Relaxed structures from a DFT study of these cases:
- Br in place of one Si atom in the top plane of the Ru/Si-terminated CsCl-type RuSi(110) surface
- Br in place of one Si atom 2.1 Å below the Ru/Si-terminated CsCl-type RuSi(110) surface
- Br in place of one Si atom 4.2 Å below the Ru/Si-terminated CsCl-type RuSi(110) surface

They can include metastable forms, forms that only their symmetry keeps from distorting, and reference structures, such as a clean host or a free molecule. Many lattices were held, and may come from another functional. Learned potentials proposed many of the starting structures, and made any amorphous part.

A slab (1 Br, 36 Ru and 35 Si atoms), relaxed in rev-vdW-DF2 with the first 24 atoms held:
72
Lattice="8.7915 0 0 -2.9305 8.2887 0 0 0 23.9" pbc="T T F"
Ru 4.396 0 5.5
Si 1.954 0.691 5.5
Ru -0.488 1.381 5.5
Si 5.861 2.072 5.5
Ru 3.419 2.763 5.5
Si 0.977 3.454 5.5
Ru -1.465 4.144 5.5
Si 4.884 4.835 5.5
Ru 2.442 5.526 5.5
Si 0 6.216 5.5
Ru -2.442 6.907 5.5
Si 3.907 7.598 5.5
Si 0 0 7.572
Ru 6.349 0.691 7.572
Si 3.907 1.381 7.572
Ru 1.465 2.072 7.572
Si -0.977 2.763 7.572
Ru 5.373 3.454 7.572
Si 2.93 4.144 7.572
Ru 0.488 4.835 7.572
Si -1.954 5.526 7.572
Ru 4.396 6.216 7.572
Si 1.954 6.907 7.572
Ru -0.489 7.598 7.572
Ru 4.399 0.001 9.626
Si 1.956 0.692 9.646
Ru -0.483 1.382 9.631
Si 5.864 2.073 9.649
Ru 3.421 2.765 9.622
Si 0.975 3.453 9.648
Ru 7.323 4.141 9.62
Si 4.887 4.836 9.647
Ru 2.443 5.528 9.622
Si -0.004 6.215 9.647
Ru 6.341 6.906 9.622
Si 3.906 7.596 9.648
Si 0.003 0.001 11.713
Ru 6.352 0.686 11.696
Si 3.911 1.386 11.722
Ru 1.484 2.076 11.692
Si -0.968 2.75 11.744
Ru 5.375 3.456 11.688
Si 2.931 4.144 11.715
Ru 0.477 4.83 11.676
Si -1.959 5.543 11.743
Ru 4.386 6.217 11.699
Si 1.947 6.904 11.724
Ru -0.499 7.597 11.672
Ru -0.472 1.403 13.717
Ru 3.437 2.775 13.732
Ru -1.464 4.148 13.718
Ru 2.408 5.514 13.698
Ru -2.437 6.898 13.719
Ru 1.439 8.278 13.693
Si 5.864 2.078 13.832
Si 0.986 3.456 13.838
Si 4.882 4.821 13.834
Si -0.003 6.218 13.833
Si 1.931 0.681 13.877
Si 3.95 7.61 13.868
Ru 6.272 0.669 15.74
Ru 4.272 6.138 15.74
Ru 1.586 2.102 15.806
Si -0.937 2.666 15.833
Ru 5.457 3.486 15.788
Ru 0.451 4.82 15.763
Si -1.985 5.641 15.837
Ru -0.409 7.651 15.805
Si 4.011 1.445 15.885
Si 1.892 6.898 15.885
Si 2.946 4.114 15.953
Br 1.022 0.377 17.637

A slab (1 Br, 36 Ru and 35 Si atoms), relaxed in rev-vdW-DF2 with the first 24 atoms held:
72
Lattice="8.7915 0 0 -2.9305 8.2887 0 0 0 23.9" pbc="T T F"
Ru 4.396 0 5.5
Si 1.954 0.691 5.5
Ru -0.488 1.381 5.5
Si 5.861 2.072 5.5
Ru 3.419 2.763 5.5
Si 0.977 3.454 5.5
Ru -1.465 4.144 5.5
Si 4.884 4.835 5.5
Ru 2.442 5.526 5.5
Si 0 6.216 5.5
Ru -2.442 6.907 5.5
Si 3.907 7.598 5.5
Si 0 0 7.572
Ru 6.349 0.691 7.572
Si 3.907 1.381 7.572
Ru 1.465 2.072 7.572
Si -0.977 2.763 7.572
Ru 5.373 3.454 7.572
Si 2.93 4.144 7.572
Ru 0.488 4.835 7.572
Si -1.954 5.526 7.572
Ru 4.396 6.216 7.572
Si 1.954 6.907 7.572
Ru -0.489 7.598 7.572
Ru 4.399 0.003 9.632
Si 1.953 0.691 9.639
Ru 8.3 1.379 9.633
Ru 3.424 2.764 9.632
Si 0.978 3.45 9.646
Ru 7.325 4.144 9.638
Ru 2.444 5.527 9.637
Si -0.002 6.221 9.646
Ru 6.344 6.907 9.631
Si 5.861 2.071 9.65
Si 4.884 4.836 9.651
Si 3.908 7.599 9.65
Si 8.789 0.001 11.726
Ru 6.349 0.691 11.703
Si 3.91 1.382 11.721
Ru 1.454 2.106 11.663
Si 7.803 2.767 11.732
Ru 5.367 3.451 11.709
Si 2.933 4.156 11.73
Ru 0.489 4.836 11.7
Si 6.835 5.516 11.731
Ru 4.4 6.221 11.708
Si 1.964 6.904 11.733
Ru -0.479 7.566 11.661
Ru 7.32 4.141 13.744
Ru 2.449 5.529 13.745
Ru 8.251 1.4 13.77
Ru 3.44 2.81 13.764
Si 0.96 3.5 13.836
Si 0.013 6.168 13.837
Ru 6.326 6.859 13.765
Ru 1.511 8.268 13.763
Si 5.859 2.069 13.875
Si 4.884 4.836 13.859
Si 3.908 7.6 13.876
Br 1.963 0.693 14
Ru 6.339 0.69 15.832
Ru 1.446 2.129 15.841
Ru 5.39 3.462 15.806
Ru 0.489 4.834 15.802
Ru 4.379 6.208 15.809
Ru -0.474 7.539 15.842
Si 7.799 2.778 16.012
Si 2.931 4.16 16.019
Si 6.838 5.509 16.018
Si 1.965 6.888 16.009
Si 3.95 1.419 16.126
Si 5.806 8.266 16.103

A slab (1 Br, 36 Ru and 35 Si atoms), relaxed in rev-vdW-DF2 with the first 24 atoms held:
72
Lattice="8.7915 0 0 -2.9305 8.2887 0 0 0 23.9" pbc="T T F"
Ru 4.396 0 5.5
Si 1.954 0.691 5.5
Ru -0.488 1.381 5.5
Si 5.861 2.072 5.5
Ru 3.419 2.763 5.5
Si 0.977 3.454 5.5
Ru -1.465 4.144 5.5
Si 4.884 4.835 5.5
Ru 2.442 5.526 5.5
Si 0 6.216 5.5
Ru -2.442 6.907 5.5
Si 3.907 7.598 5.5
Si 0 0 7.572
Ru 6.349 0.691 7.572
Si 3.907 1.381 7.572
Ru 1.465 2.072 7.572
Si -0.977 2.763 7.572
Ru 5.373 3.454 7.572
Si 2.93 4.144 7.572
Ru 0.488 4.835 7.572
Si -1.954 5.526 7.572
Ru 4.396 6.216 7.572
Si 1.954 6.907 7.572
Ru -0.489 7.598 7.572
Ru 4.399 0.003 9.633
Si 1.954 0.691 9.639
Ru 8.3 1.378 9.632
Ru 3.425 2.764 9.632
Si 0.979 3.45 9.646
Ru 7.324 4.143 9.637
Ru 2.444 5.526 9.638
Si -0.002 6.22 9.646
Ru 6.345 6.906 9.631
Si 3.906 7.599 9.65
Si 5.86 2.071 9.651
Si 4.884 4.835 9.651
Si 8.787 0 11.716
Ru 6.349 0.69 11.703
Si 3.907 1.381 11.729
Ru 1.457 2.104 11.661
Si 7.804 2.766 11.733
Ru 5.368 3.449 11.709
Si 2.932 4.155 11.731
Ru 0.487 4.834 11.701
Si 6.835 5.515 11.731
Ru 4.401 6.22 11.709
Si 1.965 6.904 11.732
Ru -0.476 7.565 11.663
Ru 7.319 4.144 13.746
Ru 2.447 5.53 13.743
Ru 8.258 1.405 13.759
Ru 3.443 2.813 13.768
Si 0.965 3.502 13.837
Si 0.017 6.171 13.837
Ru 6.328 6.862 13.761
Ru 1.518 8.271 13.774
Si 5.859 2.071 13.877
Si 4.882 4.832 13.859
Si 3.909 7.603 13.875
Br 1.926 0.682 14.001
Ru 6.365 0.691 15.833
Ru 1.449 2.129 15.843
Ru 5.392 3.464 15.81
Ru 0.489 4.836 15.802
Ru 4.377 6.209 15.804
Ru -0.474 7.54 15.842
Si 7.804 2.782 16.009
Si 2.93 4.16 16.016
Si 6.836 5.512 16.017
Si 1.969 6.894 16.011
Si 3.965 1.402 16.083
Si 5.821 8.244 16.152

A slab (1 Br, 36 Ru and 35 Si atoms), relaxed in rev-vdW-DF2 with the first 24 atoms held:
72
Lattice="8.7915 0 0 -2.9305 8.2887 0 0 0 23.9" pbc="T T F"
Ru 4.396 0 5.5
Si 1.954 0.691 5.5
Ru -0.488 1.381 5.5
Si 5.861 2.072 5.5
Ru 3.419 2.763 5.5
Si 0.977 3.454 5.5
Ru -1.465 4.144 5.5
Si 4.884 4.835 5.5
Ru 2.442 5.526 5.5
Si 0 6.216 5.5
Ru -2.442 6.907 5.5
Si 3.907 7.598 5.5
Si 0 0 7.572
Ru 6.349 0.691 7.572
Si 3.907 1.381 7.572
Ru 1.465 2.072 7.572
Si -0.977 2.763 7.572
Ru 5.373 3.454 7.572
Si 2.93 4.144 7.572
Ru 0.488 4.835 7.572
Si -1.954 5.526 7.572
Ru 4.396 6.216 7.572
Si 1.954 6.907 7.572
Ru -0.489 7.598 7.572
Ru 4.396 -0.001 9.64
Si 1.952 0.679 9.649
Ru 8.3 1.38 9.644
Si 5.872 2.064 9.647
Ru 3.429 2.736 9.605
Si 0.95 3.442 9.625
Ru -1.465 4.143 9.638
Si 4.911 4.846 9.625
Ru 2.433 5.551 9.605
Si -0.011 6.224 9.647
Ru -2.439 6.907 9.643
Si 3.909 7.609 9.649
Ru 6.351 0.69 11.714
Ru 1.432 2.025 11.724
Ru 5.426 3.441 11.729
Ru 0.435 4.846 11.729
Ru 4.429 6.263 11.724
Ru -0.491 7.597 11.713
Si 0 -0.001 11.754
Si 3.924 1.332 11.757
Si 7.806 2.755 11.758
Br 2.931 4.143 11.784
Si -1.945 5.532 11.757
Si 1.937 6.954 11.757
Ru 8.294 1.376 13.761
Ru 3.425 2.73 13.811
Ru -1.466 4.143 13.782
Ru 2.435 5.554 13.811
Ru -2.434 6.91 13.761
Ru 1.465 8.287 13.766
Si 1.947 0.673 13.894
Si 5.876 2.063 13.896
Si 0.941 3.441 13.931
Si 4.92 4.846 13.931
Si -0.015 6.223 13.896
Si 3.914 7.613 13.893
Ru 6.344 0.686 15.821
Ru 1.452 2.06 15.827
Ru 5.369 3.445 15.831
Ru 0.491 4.841 15.831
Ru 4.407 6.225 15.827
Ru -0.484 7.599 15.821
Si 3.899 1.39 16.018
Si 7.804 2.766 16.014
Si 2.93 4.143 16.041
Si -1.944 5.521 16.013
Si 1.961 6.896 16.017
Si 5.861 8.287 16.02
